Relaxed structures: amorphous SiO2/HfO2 with an oxide layer of 75% Ac and 25% Cs

Each slab has the added oxide between SiO2 below and HfO2 above. Learned potentials melted, quenched and relaxed it. DFT then relaxed only its middle, for up to 12 steps.

A slab (Ac6Cs2Hf24O106Si24), relaxed in r2SCAN:
162
Lattice="10.5 0 0 0 10.5 0 0 0 30" pbc="T T F"
O 8.34 2.939 5.114
O 9.342 5.638 5.353
O 2.795 9.296 5.544
O 4.373 0.968 5.702
O 0.444 3.66 5.712
O 0.24 7.899 5.678
Si 9.357 4.074 5.8
O 2.63 5.498 5.819
O 7.881 7.636 6.074
O 5.598 9.187 6.124
O 5.832 3.13 6.242
Si 9.432 7.019 6.221
Si 4.148 9.952 6.25
O 2.979 3.093 6.319
Si 1.805 4.212 6.444
O 5.072 6.774 6.412
Si 1.552 8.604 6.417
Si 7.42 2.819 6.522
Si 4.413 2.364 6.55
Si 6.339 7.835 6.689
Si 3.541 6.37 6.867
O 8.438 3.956 7.198
O 2.469 7.542 7.282
O 0.802 9.751 7.28
O 7.462 1.465 7.455
O 9.897 6.681 7.761
O 3.784 10.035 7.842
O 1.189 4.68 7.901
O 4.423 2.023 8.139
O 3.766 5.393 8.142
O 6.7 7.83 8.266
Si 0.62 0.262 8.52
O 9.77 1.144 8.506
O 1.883 1.278 8.52
Si 3.447 0.871 8.704
Si 0.252 5.694 8.762
Si 8.202 1.289 8.91
O 5.798 4.204 9.64
O 9.769 4.738 9.63
Si 4.448 5.207 9.631
O 0.947 6.707 9.807
Si 6.566 7.383 9.81
O 7.829 10.457 9.756
O 7.723 2.453 9.928
O 0.842 9.88 9.864
O 5.165 6.626 10.033
O 7.888 6.495 10.088
O 3.438 0.634 10.27
Si 6.751 3.485 10.706
O 3.408 4.676 10.688
Si 8.861 5.446 10.76
O 6.672 8.526 10.934
Si 7.017 10.078 11.114
O 5.673 0.424 11.219
Si 0.512 7.139 11.301
Si 0.425 9.946 11.438
O 7.942 4.348 11.491
O 10.14 8.489 11.516
Si 4.13 0.215 11.665
O 10.227 0.827 11.707
O 9.937 6.01 11.849
O 5.97 2.994 12.031
O 3.92 9.115 11.979
O 1.887 7.185 12.156
O 7.729 10.459 12.54
O 1.544 9.696 12.627
Ac 2.898 3.466 12.668
O 3.6 1.197 12.797
Si 2.667 8.504 12.823
Ac 9.408 2.52 13.037
O 0.786 3.516 13.614
Si 6.072 3.045 13.695
Si 7.08 0.167 14.052
O 6.035 1.452 14.142
O 4.834 3.941 14.184
O 7.48 3.522 14.309
O 3.078 8.034 14.287
O 6.357 9.386 14.636
Cs 0.209 6.637 14.746
O 8.347 0.619 15.006
Ac 4.564 6.355 15.465
Cs 3.434 0.206 15.786
O 7.123 6.709 16.03
O 2.703 5.172 16.136
Ac 7.756 2.437 16.646
O 9.279 4.451 16.591
Ac 7.364 9.047 16.773
O 5.083 8.015 17.259
Hf 8.13 5.786 17.393
O 9.364 7.55 17.411
O 6.178 0.765 17.614
Ac 1.127 4.256 17.558
O 1.09 1.745 17.702
O 6.534 4.337 17.687
O 1.399 6.457 18.818
O 9.108 2.252 18.867
O 9.093 9.83 18.914
Hf 0.186 0.796 19.088
O 4.003 5.936 19.065
O 1.113 9.435 19.054
O 3.874 9.625 19.139
O 4.433 2.57 19.19
O 9.296 5.79 19.17
Hf 10.421 7.738 19.157
Hf 4.995 7.792 19.169
Hf 5.362 4.45 19.333
Hf 5.317 0.599 19.374
O 6.579 6.412 19.456
O 6.429 9.192 19.625
O 1.813 4.106 20.103
O 1.639 1.009 20.509
O 6.919 1.045 20.53
O 6.923 4.064 20.522
Hf 2.509 6.056 20.526
Hf 2.506 9.502 20.636
Hf 8.087 9.764 20.607
Hf 2.972 2.588 20.696
Hf 8.325 2.57 20.654
Hf 8.117 5.825 20.693
O 9.009 7.829 20.905
O 1.378 7.762 20.956
O 3.948 7.779 21.028
O 9.447 0.806 21.124
O 4.105 0.772 21.163
O 9.364 4.247 21.222
O 4.156 4.33 21.163
O 2.905 2.548 22.782
O 8.157 2.547 22.772
O 2.907 6.046 22.784
O 8.158 6.047 22.772
O 2.905 9.549 22.783
O 8.156 9.548 22.773
O 0.184 2.544 22.973
O 5.431 2.543 22.978
O 0.185 6.045 22.971
O 5.432 6.042 22.976
O 0.183 9.543 22.974
O 5.431 9.543 22.978
Hf 4.318 0.794 23.27
Hf 9.57 0.793 23.258
Hf 4.318 4.293 23.269
Hf 9.57 4.294 23.257
Hf 4.32 7.793 23.268
Hf 9.571 7.793 23.257
Hf 1.653 2.543 24.365
Hf 6.907 2.542 24.359
Hf 1.653 6.043 24.365
Hf 6.907 6.042 24.358
Hf 1.653 9.542 24.365
Hf 6.907 9.542 24.36
O 2.948 0.796 24.742
O 8.2 0.796 24.73
O 2.948 4.293 24.741
O 8.2 4.295 24.728
O 2.948 7.795 24.739
O 8.2 7.794 24.727
O 0.507 0.793 24.785
O 5.761 0.792 24.791
O 0.506 4.294 24.787
O 5.76 4.293 24.79
O 0.506 7.792 24.787
O 5.76 7.792 24.79

A slab (Ac6Cs2Hf24O106Si24), relaxed in r2SCAN:
162
Lattice="10.5 0 0 0 10.5 0 0 0 30" pbc="T T F"
O 6.88 1.986 5.265
O 9.453 3.037 5.255
O 0.9 5.006 5.358
O 8.8 5.603 5.479
O 7.811 8.13 5.5
O 8.746 0.333 5.638
O 3.539 5.602 5.656
Si 8.409 1.913 5.841
O 6.226 5.941 5.758
O 4.389 0.881 5.917
Si 9.922 4.499 5.875
O 1.839 7.519 5.869
O 4.967 3.49 5.964
Si 2.026 5.938 6.122
Si 7.684 6.596 6.101
Si 5.539 1.998 6.188
O 10.185 8.838 6.187
Si 8.664 9.329 6.248
O 2.057 10.131 6.169
Si 4.941 5.082 6.275
Si 1.22 8.806 6.612
Si 3.386 0.126 6.959
O 8.416 2.32 7.412
O 10.035 4.465 7.504
O 3.985 9.291 7.645
O 5.978 1.661 7.734
O 1.813 5.718 7.723
O 7.998 6.759 7.716
O 8.048 9.364 7.768
O 4.933 5.23 7.878
O 3.024 1.074 8.202
O 1.264 8.725 8.233
O 1.68 3.224 8.301
Si 0.859 4.606 8.418
O 5.887 7.891 8.427
Si 7.259 2.281 8.527
Si 7.469 8.053 8.568
Si 4.512 8.521 8.946
Si 2.835 2.4 9.1
O 6.78 3.731 9.131
O 4.261 3.143 9.216
Si 5.284 4.377 9.165
O 3.588 7.385 9.631
Si 0.682 9.275 9.674
O 7.875 1.504 9.788
O 9.876 10.264 9.768
O 0.226 4.999 9.868
O 7.684 7.994 10.145
O 5.239 9.397 10.162
O 1.945 10.009 10.411
O 5.151 5.347 10.458
O 2.589 5.122 10.603
O 0.318 7.997 10.595
O 2.497 2.165 10.661
Si 8.755 0.498 10.77
Si 3.777 6.234 10.794
Si 6.528 8.832 11.051
Si 1.104 5.026 11.241
O 7.484 10.105 11.381
Cs 5.923 2.354 12.024
O 0.798 3.615 11.993
Si 2.271 10.172 11.987
O 9.306 1.065 12.131
Cs 8.132 5.68 12.104
Si 1.988 2.515 12.179
Si 0.442 7.822 12.215
O 3.866 10.32 12.249
O 0.751 6.203 12.294
O 3.696 6.711 12.279
O 6.172 7.956 12.299
O 1.617 1.003 12.713
O 1.618 8.871 12.745
O 9.663 8.13 13.087
O 3.025 3.246 13.175
Si 4.535 10.323 13.748
O 6.115 10.418 13.958
Ac 8.436 9.952 14.079
Ac 4.938 6.908 14.228
O 4.083 1.216 14.465
O 5.692 4.122 14.526
O 3.887 9.097 14.56
O 7.192 7.511 14.807
Hf 3.83 3.218 15.052
O 10.017 0.508 15.83
O 7.752 2.144 15.812
Ac 1.757 10.049 15.795
O 3.151 4.928 15.905
Hf 7.005 3.926 16.149
O 8.666 5.29 16.206
O 2.879 1.943 16.516
Hf 7.698 7.008 16.582
Ac 5.29 0.647 16.697
O 5.184 3.235 16.833
O 6.012 5.958 16.93
O 8.03 9.055 16.853
Hf 9.317 1.756 17.181
O 1.316 7.916 17.202
O 3.692 9.486 17.216
Ac 0.791 5.386 17.315
O 0.359 2.845 17.566
Hf 4.18 4.9 17.74
O 7.812 3.318 18.125
O 1.533 0.048 18.337
Hf 2.309 2.063 18.532
O 2.599 4.052 18.546
O 3.562 6.691 18.468
O 6.551 0.077 18.571
Hf 2.655 8.559 18.616
O 8.057 7.266 18.742
O 9.348 0.573 18.831
Hf 8.146 9.413 18.836
O 4.152 1.389 19.087
O 5.372 4.529 19.347
O 0.105 5.859 19.494
Ac 5.64 7.056 19.797
O 4.321 9.052 19.849
Hf 6.992 3.624 19.872
Hf 0.485 10.465 20.094
Hf 5.364 0.206 20.163
O 9.633 8.815 20.151
O 1.525 1.688 20.445
Hf 9.306 6.849 20.391
O 1.731 8.948 20.499
O 6.809 1.81 20.619
O 7.657 5.419 20.624
O 6.947 9.025 20.573
O 0.41 0.11 22.221
O 5.661 0.113 22.225
O 0.409 3.605 22.217
O 5.66 3.61 22.226
O 0.408 7.109 22.217
O 5.66 7.11 22.224
O 2.94 0.109 22.416
O 8.19 0.115 22.419
O 2.94 3.612 22.413
O 8.188 3.612 22.419
O 2.939 7.11 22.417
O 8.189 7.114 22.424
Hf 1.825 1.859 22.698
Hf 7.074 1.863 22.708
Hf 1.827 5.358 22.699
Hf 7.077 5.362 22.709
Hf 1.827 8.86 22.701
Hf 7.078 8.864 22.707
Hf 4.412 0.11 23.808
Hf 9.664 0.112 23.808
Hf 4.41 3.61 23.808
Hf 9.665 3.61 23.806
Hf 4.413 7.109 23.809
Hf 9.667 7.11 23.809
O 0.462 1.861 24.177
O 3.268 1.862 24.224
O 5.71 1.86 24.185
O 8.519 1.863 24.233
O 0.463 5.358 24.174
O 3.268 5.36 24.23
O 5.711 5.361 24.184
O 8.521 5.361 24.235
O 0.463 8.855 24.177
O 3.268 8.861 24.231
O 5.711 8.86 24.181
O 8.521 8.866 24.234

A slab (Ac6Cs2Hf24O106Si24), relaxed in r2SCAN:
162
Lattice="10.5 0 0 0 10.5 0 0 0 31" pbc="T T F"
O 8.882 0.385 5.45
O 0.942 1.291 5.544
O 3.593 0.827 5.677
O 0.524 9.231 5.673
O 6.196 0.616 5.763
O 0.556 6.672 5.905
Si 10.387 0.167 6.03
O 7.774 2.646 6.243
O 2.601 3.229 6.186
Si 7.65 1.052 6.296
Si 2.325 1.642 6.286
O 9.667 4.363 6.402
O 2.803 8.039 6.409
Si 1.197 8.036 6.526
O 5.389 7.23 6.592
Si 4.857 0.524 6.661
O 7.023 5.058 6.666
Si 8.195 3.984 7.022
O 4.294 5.002 6.997
Si 0.125 5.529 6.971
Si 5.708 5.776 7.254
Si 4.173 8.086 7.27
Si 2.924 4.26 7.401
O 4.696 9.592 7.362
O 10.269 0.291 7.641
O 1.544 5.079 7.631
O 7.701 0.554 7.848
O 2.305 1.253 7.889
O 4.858 1.587 7.919
O 9.619 6.216 8.065
O 0.794 8.129 8.123
O 8.791 8.791 8.545
O 8.339 3.732 8.619
Si 8.999 10.402 8.551
Si 3.509 1.893 8.796
O 3.242 3.494 8.806
O 5.988 5.991 8.842
O 3.883 7.493 8.764
Si 9.894 7.629 8.801
Si 4.967 6.838 9.823
O 9.203 0.225 10.103
Si 8.417 3.509 10.215
O 3.571 1.605 10.379
O 10.103 7.496 10.382
O 6.109 7.896 10.394
O 9.947 3.821 10.682
O 7.777 2.136 10.768
O 7.337 4.552 10.926
O 4.04 6.274 10.973
O 6.681 10.288 11.14
Si 8.098 0.608 11.25
Si 5.66 9.044 11.528
O 4.101 9.259 11.482
Si 3.423 2.529 11.727
Ac 2.184 7.715 11.662
O 1.977 3.315 11.75
Ac 8.227 6.971 11.788
O 4.878 3.368 11.938
Si 0.493 4.058 11.971
Si 6.29 4.184 12.209
O 0.743 5.603 12.247
O 8.712 0.382 12.69
O 6.146 5.697 12.722
O 6.211 8.352 12.908
O 3.36 1.478 12.956
O 1.55 9.82 13.014
O 10.092 3.35 13.186
O 7.313 3.427 13.243
Si 2.464 0.398 13.791
O 9.341 7.604 13.862
Cs 6.025 0.855 14.126
Si 8.74 3.557 14.094
O 3.373 7.576 14.131
Hf 5.36 6.838 14.252
O 8.856 5.104 14.632
Ac 9.941 10.05 14.555
O 1.477 1.227 14.785
O 3.514 10.129 14.778
O 4.907 5.032 15.04
Si 8.714 6.688 15.056
Cs 1.715 5.524 15.243
O 7.132 6.997 15.16
O 8.564 2.484 15.263
Si 3.46 8.633 15.449
O 4.985 8.225 15.875
O 7.967 10.233 15.927
O 9.331 7.011 16.492
O 0.295 3.518 16.581
Hf 5.165 3.871 16.596
Hf 1.304 1.963 16.703
O 2.43 8.534 16.652
O 3.253 2.982 16.846
O 10.256 0.707 16.878
Hf 8.353 1.43 17.015
O 6.134 1.945 17.022
Ac 6.979 8.586 17.314
O 6.839 4.544 17.392
Ac 9.413 4.963 17.956
O 4.304 5.175 18.002
O 7.476 0.201 18.625
O 8.688 2.588 18.623
O 1.718 1.996 18.747
O 4.689 10.18 18.721
Hf 2.951 3.725 18.784
O 1.452 5.031 18.794
O 7.003 6.788 18.822
Hf 5.733 1.286 18.922
Hf 6.02 5.059 19.224
O 4.949 3.142 19.306
Ac 2.806 8.777 19.271
O 8.932 8.619 19.751
O 7.906 4.606 19.965
O 9.885 6.244 20.328
Hf 8 6.993 20.593
Hf 8.125 10.187 20.562
O 9.705 1.003 20.715
Hf 1.11 1.739 20.712
Hf 8.543 2.877 20.672
O 2.253 0.061 20.77
O 6.798 1.529 20.767
O 2.483 3.503 20.785
Hf 1.056 5.356 20.772
O 2.451 6.864 20.757
O 10.409 3.52 20.892
O 6.093 5.842 21.054
O 6.765 8.716 21.072
O 4.213 8.745 22.018
O 4.223 1.704 22.151
O 4.106 5.197 22.361
O 7.631 3.417 22.534
O 7.679 0.007 22.625
O 7.728 6.889 22.627
O 1.706 1.749 22.7
O 1.658 5.23 22.732
Hf 3.211 7.027 22.73
Hf 3.172 10.409 22.705
Hf 3.276 3.446 22.78
O 1.828 8.724 22.818
Hf 6.119 1.724 23.008
Hf 6.119 5.228 23.008
Hf 6.119 8.725 23.011
O 5.23 3.475 23.626
O 5.228 6.975 23.634
O 5.229 10.475 23.633
O 9.704 1.715 23.664
O 9.703 5.221 23.667
O 9.703 8.719 23.676
Hf 8.643 3.474 24.368
Hf 8.641 6.973 24.376
Hf 8.641 10.473 24.38
Hf 0.955 1.72 24.601
O 2.283 3.475 24.552
Hf 0.956 5.222 24.603
O 2.285 6.973 24.564
Hf 0.956 8.719 24.606
O 2.281 10.471 24.554
O 7.427 1.723 24.727
O 7.425 5.217 24.723
O 7.424 8.719 24.733
O 10.416 3.468 25.44
O 10.415 6.968 25.448
O 10.415 10.473 25.45

A slab (Ac6Cs2Hf24O106Si24), relaxed in r2SCAN:
162
Lattice="10.5 0 0 0 10.5 0 0 0 30" pbc="T T F"
O 8.595 2.858 5.159
O 0.786 3.398 5.335
O 10.207 0.818 5.423
O 5.875 2.416 5.48
O 2.65 5.409 5.497
O 3.262 2.797 5.633
O 3.583 8.041 5.707
O 1.741 9.798 5.699
Si 10.053 2.413 5.761
O 4.184 0.282 5.919
Si 2.167 3.931 6.038
Si 7.246 3.088 6.06
O 9.866 8.601 6.117
Si 4.482 1.883 6.164
Si 0.245 10.005 6.233
O 7.181 4.684 6.342
O 5.073 6.066 6.271
Si 3.532 6.531 6.311
O 7.477 7.368 6.308
Si 3.209 9.513 6.294
Si 6.567 6.095 6.845
Si 8.673 8.107 7.141
O 10.048 2.59 7.371
O 7.49 2.323 7.469
O 2.063 4.099 7.672
O 4.572 2.184 7.753
O 2.935 6.519 7.831
O 0.291 10.341 7.823
O 3.147 9.309 7.897
O 8.343 9.506 7.936
Si 8.811 2.454 8.391
O 8.938 7.068 8.41
O 6.499 6.269 8.466
Si 2.335 5.307 8.743
Si 9.527 10.202 8.833
Si 4.137 1.39 9.06
O 4.911 10.496 9.204
O 8.958 1.139 9.286
O 8.639 3.68 9.363
O 3.911 5.132 9.419
O 4.749 7.798 9.367
Si 3.866 9.163 9.364
Si 7.844 6.999 9.59
Si 5.016 6.25 9.694
O 3.109 1.938 10.034
O 1.365 5.01 9.97
O 9.947 9.491 10.194
O 7.656 8.354 10.425
O 8.275 5.865 10.527
O 2.968 9.325 10.612
Si 8.55 4.341 10.834
O 5.78 6.046 11.05
Si 9.039 8.775 11.393
O 7.219 3.872 11.613
O 9.939 4.309 11.56
Si 1.07 4.542 11.604
Cs 6.427 1.09 11.681
O 9.755 7.539 11.961
Ac 2.235 0.578 12.187
O 1.383 3.052 12.303
Si 6.198 4.997 12.35
O 1.578 5.695 12.512
O 8.595 9.864 12.502
O 4.773 4.298 12.635
O 10.017 1.413 13.085
O 4.093 1.774 13.067
O 6.934 5.792 13.484
Si 0.471 2.639 13.737
Si 8.986 0.338 13.8
Si 4.466 3.145 13.834
O 1.685 9.499 13.751
Cs 3.726 7.171 13.908
Ac 10.227 6.335 14.026
O 7.634 1.006 14.285
O 10.209 3.881 14.292
O 5.961 3.102 14.524
O 1.447 1.705 14.669
O 3.414 3.699 14.914
O 9.672 10.063 15.063
Hf 1.366 10.179 15.563
Hf 6.385 1.579 15.882
O 4.495 1.214 16.027
Ac 6.848 5.085 16.015
O 9.022 5.889 16.049
O 1.172 6.391 15.957
O 2.853 8.918 16.165
O 5.336 6.938 16.389
Hf 2.651 2.691 16.56
O 6.958 10.336 16.823
O 0.973 3.563 17.002
O 0.402 9.12 17.062
Hf 8.838 9.66 17.146
O 2.004 0.796 17.218
O 6.654 2.886 17.316
Hf 10.402 5.157 17.349
Hf 1.842 7.576 17.372
Ac 4.447 9.983 17.712
Si 5.004 6.683 17.943
O 3.702 3.36 18.026
O 9.529 0.587 18.258
O 3.42 6.624 18.254
O 5.758 5.329 18.386
O 8.787 8.267 18.461
O 0.81 6.38 18.64
O 9.019 4.717 18.654
O 5.533 8.016 18.752
Hf 0.91 10.413 19.028
Hf 5.426 3.393 19.058
O 2.131 8.847 19.121
O 5.271 1.301 19.215
O 2.107 1.138 19.911
Ac 8.162 1.359 20.292
O 7.073 3.548 20.259
Hf 8.959 8.183 20.443
Hf 8.571 4.823 20.57
O 7.45 6.783 20.641
O 7.427 9.507 20.61
Hf 3.854 1.235 20.71
Ac 2.228 6.665 20.684
Hf 5.919 8.139 20.71
O 10.22 9.87 20.695
O 4.499 3.077 20.982
O 9.663 3.19 21.095
O 10.051 6.53 21.102
O 4.596 6.699 21.133
O 4.678 9.901 21.095
O 3.342 1.293 22.749
O 8.593 1.299 22.743
O 3.338 4.796 22.746
O 8.587 4.798 22.744
O 3.341 8.296 22.749
O 8.59 8.29 22.746
O 0.618 1.292 22.945
O 5.87 1.293 22.936
O 0.616 4.793 22.949
O 5.866 4.793 22.937
O 0.618 8.287 22.948
O 5.867 8.293 22.937
Hf 4.752 3.042 23.227
Hf 10.003 3.042 23.23
Hf 4.751 6.543 23.226
Hf 10.002 6.54 23.236
Hf 4.751 10.043 23.231
Hf 10.005 10.04 23.23
Hf 2.089 1.29 24.334
Hf 7.339 1.293 24.326
Hf 2.09 4.79 24.335
Hf 7.336 4.792 24.328
Hf 2.089 8.289 24.336
Hf 7.337 8.291 24.328
O 3.382 3.042 24.7
O 8.63 3.045 24.699
O 3.385 6.543 24.703
O 8.631 6.542 24.708
O 3.383 10.045 24.706
O 8.631 10.046 24.697
O 0.941 3.041 24.761
O 6.189 3.043 24.754
O 0.942 6.54 24.767
O 6.19 6.543 24.752
O 0.94 10.039 24.759
O 6.19 10.043 24.754

A slab (Ac6Cs2Hf24O106Si24), relaxed in r2SCAN:
162
Lattice="10.5 0 0 0 10.5 0 0 0 30" pbc="T T F"
O 2.804 2.815 5.22
O 8.186 3.61 5.201
O 4.209 0.537 5.431
O 5.684 2.677 5.367
O 0.268 4.088 5.541
O 9.304 6.249 5.457
O 7.726 0.898 5.585
O 0.856 7.983 5.642
Si 4.201 2.12 5.793
Si 7.235 2.443 5.875
Si 9.264 4.665 5.874
O 8.827 8.846 5.884
O 6.186 9.282 5.863
O 3.549 8.567 5.95
Si 1.425 3.113 6.111
Si 9.853 7.605 6.194
Si 4.667 9.713 6.251
Si 7.643 9.903 6.277
O 0.707 1.694 6.505
Si 2.077 8.446 6.626
O 1.689 9.894 7.231
O 4.124 2.274 7.399
O 8.797 4.752 7.429
O 7.365 2.613 7.498
O 1.978 3.761 7.497
Si 0.971 0.713 7.788
O 10.065 7.369 7.82
O 4.688 10.034 7.84
O 2.145 7.383 7.859
O 7.71 10.076 7.887
Si 2.926 2.761 8.366
Si 7.881 3.848 8.416
O 10.11 0.345 8.551
O 1.993 1.491 8.795
Si 0.854 7.152 8.823
O 6.583 4.574 9.043
Si 8.697 10.3 9.14
Si 4.772 10.082 9.434
O 3.561 3.6 9.544
O 0.964 5.724 9.594
O 8.867 3.488 9.652
O 8.616 8.871 9.929
O 4.862 1.117 9.997
O 0.741 8.259 10.014
O 6.092 9.379 10.028
O 6.804 6.901 10.097
O 8.184 0.871 10.239
O 3.523 9.377 10.169
Si 6.436 5.387 10.442
Si 7.198 8.371 10.575
Si 3.807 4.073 11.048
O 4.943 5.226 11.032
Si 8.864 3.897 11.223
Si 1.082 5.384 11.185
O 7.551 4.818 11.489
Si 4.906 1.391 11.606
O 2.362 4.508 11.606
O 10.229 4.636 11.646
Si 0.815 8.234 11.64
Si 7.989 1.199 11.816
Si 3.497 9.307 11.825
O 4.311 2.848 11.956
O 1.256 6.728 12.046
O 6.427 1.389 12.13
O 8.793 2.571 12.13
O 7.348 8.404 12.192
O 1.886 9.305 12.172
O 3.993 0.298 12.357
O 4.355 8.161 12.441
O 9.962 8.459 12.454
O 8.655 0.111 12.783
Si 8.579 9.009 13.102
Cs 0.733 0.994 14.26
Ac 5.439 8.158 14.648
O 8.412 8.615 14.613
O 6.104 10.447 14.971
Cs 0.267 6.588 15.176
O 3.332 8.064 15.424
Hf 5.237 1.551 15.793
O 8.796 1.597 15.852
O 4.522 3.425 15.922
O 3.507 0.831 16.222
O 7.555 4.436 16.744
O 0.194 4.07 16.832
Ac 7.992 10.008 16.781
Hf 8.94 3.156 16.972
Ac 2.433 2.9 17.18
O 6.163 8.258 17.186
Ac 2.715 9.19 17.272
O 6.269 1.491 17.433
O 0.389 8.465 17.409
O 0.862 1.028 17.496
Ac 5.527 4.764 18.003
O 4.016 7.248 18.806
O 4.149 2.617 18.924
O 9.259 2.687 18.975
O 2.917 4.83 18.962
Hf 5.705 8.264 19.13
O 6.818 10.105 19.106
O 9.318 10.083 19.13
O 9.244 6.824 19.161
O 4.298 10.089 19.155
Hf 0.21 1.13 19.314
Hf 0.012 8.375 19.32
Hf 5.651 1.348 19.41
Ac 0.374 4.938 19.354
O 6.548 6.391 19.524
O 6.637 3.243 19.591
O 1.505 2.54 19.785
O 1.464 7.2 19.931
O 1.405 10.014 19.956
Hf 3.18 6.38 20.552
Hf 3.148 3.354 20.674
Hf 8.153 2.89 20.776
Hf 8.053 6.721 20.769
Hf 3.187 10.046 20.809
Hf 8.045 10.052 20.788
O 6.88 8.408 20.951
O 6.913 1.238 21.065
O 8.989 4.793 21.104
O 4.096 1.341 21.189
O 9.513 1.297 21.203
O 1.836 4.844 21.203
O 4.462 4.843 21.221
O 4.054 8.293 21.221
O 9.436 8.381 21.234
O 3.031 3.069 22.886
O 8.282 3.077 22.889
O 3.037 6.575 22.885
O 8.285 6.574 22.891
O 3.035 10.081 22.889
O 8.286 10.074 22.89
O 0.31 3.075 23.085
O 5.56 3.073 23.083
O 0.313 6.573 23.079
O 5.563 6.575 23.087
O 0.312 10.074 23.087
O 5.564 10.075 23.08
Hf 4.446 1.323 23.373
Hf 9.698 1.324 23.373
Hf 4.449 4.824 23.369
Hf 9.696 4.824 23.374
Hf 4.45 8.326 23.371
Hf 9.698 8.323 23.374
Hf 1.783 3.073 24.473
Hf 7.031 3.073 24.473
Hf 1.784 6.572 24.468
Hf 7.035 6.573 24.476
Hf 1.784 10.074 24.475
Hf 7.033 10.074 24.473
O 3.077 1.325 24.849
O 8.325 1.326 24.844
O 3.078 4.823 24.839
O 8.328 4.826 24.849
O 3.078 8.326 24.841
O 8.329 8.324 24.847
O 0.635 1.325 24.901
O 5.884 1.323 24.899
O 0.637 4.827 24.899
O 5.886 4.824 24.898
O 0.637 8.321 24.899
O 5.887 8.327 24.901

A slab (Ac6Cs2Hf24O106Si24), relaxed in r2SCAN:
162
Lattice="10.5 0 0 0 10.5 0 0 0 30" pbc="T T F"
O 7.322 1.73 5.328
O 6.641 9.567 5.408
O 9.236 10.458 5.436
O 7.77 4.581 5.646
O 7.495 7.1 5.594
O 0.609 8.67 5.553
O 1.306 0.767 5.796
Si 7.697 0.242 5.88
O 10.034 6.24 5.859
O 4.83 7.526 5.995
O 2.22 6.694 6.053
Si 6.352 8.117 6.14
Si 0.179 10.134 6.091
Si 7.357 3.101 6.234
Si 8.454 5.959 6.236
O 3.028 2.708 6.267
O 4.219 4.967 6.356
Si 0.727 7.261 6.354
Si 3.73 6.478 6.62
O 5.844 3.1 6.852
Si 1.938 1.7 6.968
Si 4.263 3.494 7.023
O 8.655 2.882 7.163
O 7.672 0.173 7.514
O 6.643 8.289 7.723
O 0.143 10.117 7.721
O 0.671 2.4 7.769
O 8.443 6.073 7.869
O 0.541 7.594 7.954
O 2.887 0.908 8.055
O 3.634 6.554 8.217
Si 9.725 2.888 8.35
Si 7.491 9.409 8.523
O 3.903 3.24 8.615
Si 0.024 8.908 8.802
O 10.012 4.357 8.985
O 8.903 8.823 9.068
Si 3.38 1.845 9.302
Si 8.845 5.438 9.293
O 9.327 1.969 9.609
O 2.253 5.184 9.816
Si 3.358 6.374 9.76
O 6.585 9.775 9.82
O 7.45 4.85 9.891
O 4.451 0.989 10.105
O 0.712 9.085 10.238
O 2.178 2.431 10.26
O 2.922 7.796 10.345
O 6.92 1.71 10.46
O 9.494 6.266 10.546
Si 5.874 0.491 10.703
O 4.577 5.866 10.705
Si 2.04 3.943 10.824
Si 8.446 1.901 10.974
Si 1.74 8.359 11.305
O 0.614 4.282 11.491
Si 7.221 4.444 11.451
O 5.756 3.788 11.71
O 8.386 3.364 11.779
Si 10.49 5.779 11.756
O 1.053 6.978 11.897
O 8.992 0.816 11.988
O 3.137 4.051 12.035
Si 4.544 4.827 11.951
O 5.79 10.488 12.202
O 7.222 5.776 12.399
O 2.248 9.194 12.536
Ac 7.845 9.365 12.842
O 9.859 5.566 13.218
O 4.795 5.589 13.359
Si 6.293 6.248 13.687
O 6.056 7.835 13.722
Cs 0.096 2.52 13.818
Ac 3.596 8.391 14.445
O 9.171 8.064 14.669
Hf 10.18 6.46 14.935
O 7.319 10.268 14.921
O 6.908 5.794 15.08
O 1.441 7.232 15.227
Ac 5.618 0.838 16.042
O 0.885 4.79 16
O 3.948 6.383 15.95
O 3.08 10.188 16.116
Cs 0.295 10.15 16.279
Ac 7.438 8.262 16.433
O 5.226 8.996 16.588
O 9.144 5.722 16.675
Hf 2.324 6.12 16.908
O 6.786 2.694 17.007
O 9.683 2.979 16.964
Si 10.185 4.489 17.068
Ac 5.698 4.993 17.058
O 7.828 0.116 17.772
O 2.054 7.805 17.882
Hf 3.608 9.4 17.921
O 3.281 4.712 18.076
Hf 8.259 2.115 18.191
O 4.824 0.453 18.541
O 0.19 4.995 18.533
O 6.844 6.768 18.452
O 9.249 8.024 18.6
O 9.982 0.881 18.922
O 4.362 7.832 19.009
O 8.314 4.058 19.165
Hf 8.678 6.108 19.24
O 5.537 4.168 19.278
Hf 8.783 9.723 19.431
O 2.167 10.176 19.404
O 7.255 1.839 20.027
Hf 3.607 4.147 19.999
O 1.989 2.734 20.061
O 7.008 9.35 20.221
Hf 5.805 7.488 20.304
Hf 5.611 0.548 20.357
Hf 0.886 0.904 20.362
Ac 1.991 7.795 20.413
Hf 0.501 4.184 20.457
O 2.107 5.363 20.518
Hf 6.821 3.854 20.638
O 7.307 5.907 20.73
O 4.764 2.449 20.944
O 9.941 5.921 20.876
O 10.206 9.621 20.886
O 10.041 2.475 20.999
O 4.574 5.931 20.964
O 4.596 9.382 21.01
O 0.719 0.673 22.585
O 5.968 0.673 22.575
O 0.718 4.171 22.582
O 5.966 4.176 22.575
O 0.72 7.677 22.581
O 5.968 7.672 22.573
O 3.441 0.676 22.768
O 8.693 0.674 22.775
O 3.437 4.174 22.767
O 8.692 4.175 22.775
O 3.442 7.674 22.775
O 8.69 7.677 22.769
Hf 4.557 2.426 23.054
Hf 9.809 2.425 23.067
Hf 4.554 5.923 23.056
Hf 9.805 5.927 23.06
Hf 4.557 9.426 23.054
Hf 9.809 9.424 23.066
Hf 1.975 0.673 24.166
Hf 7.221 0.672 24.161
Hf 1.971 4.172 24.165
Hf 7.218 4.174 24.161
Hf 1.971 7.674 24.165
Hf 7.218 7.673 24.16
O 0.676 2.425 24.542
O 5.925 2.427 24.528
O 0.673 5.928 24.533
O 5.921 5.925 24.532
O 0.679 9.423 24.54
O 5.925 9.425 24.529
O 3.12 2.424 24.584
O 8.366 2.424 24.587
O 3.115 5.92 24.585
O 8.363 5.926 24.584
O 3.121 9.427 24.584
O 8.367 9.422 24.588
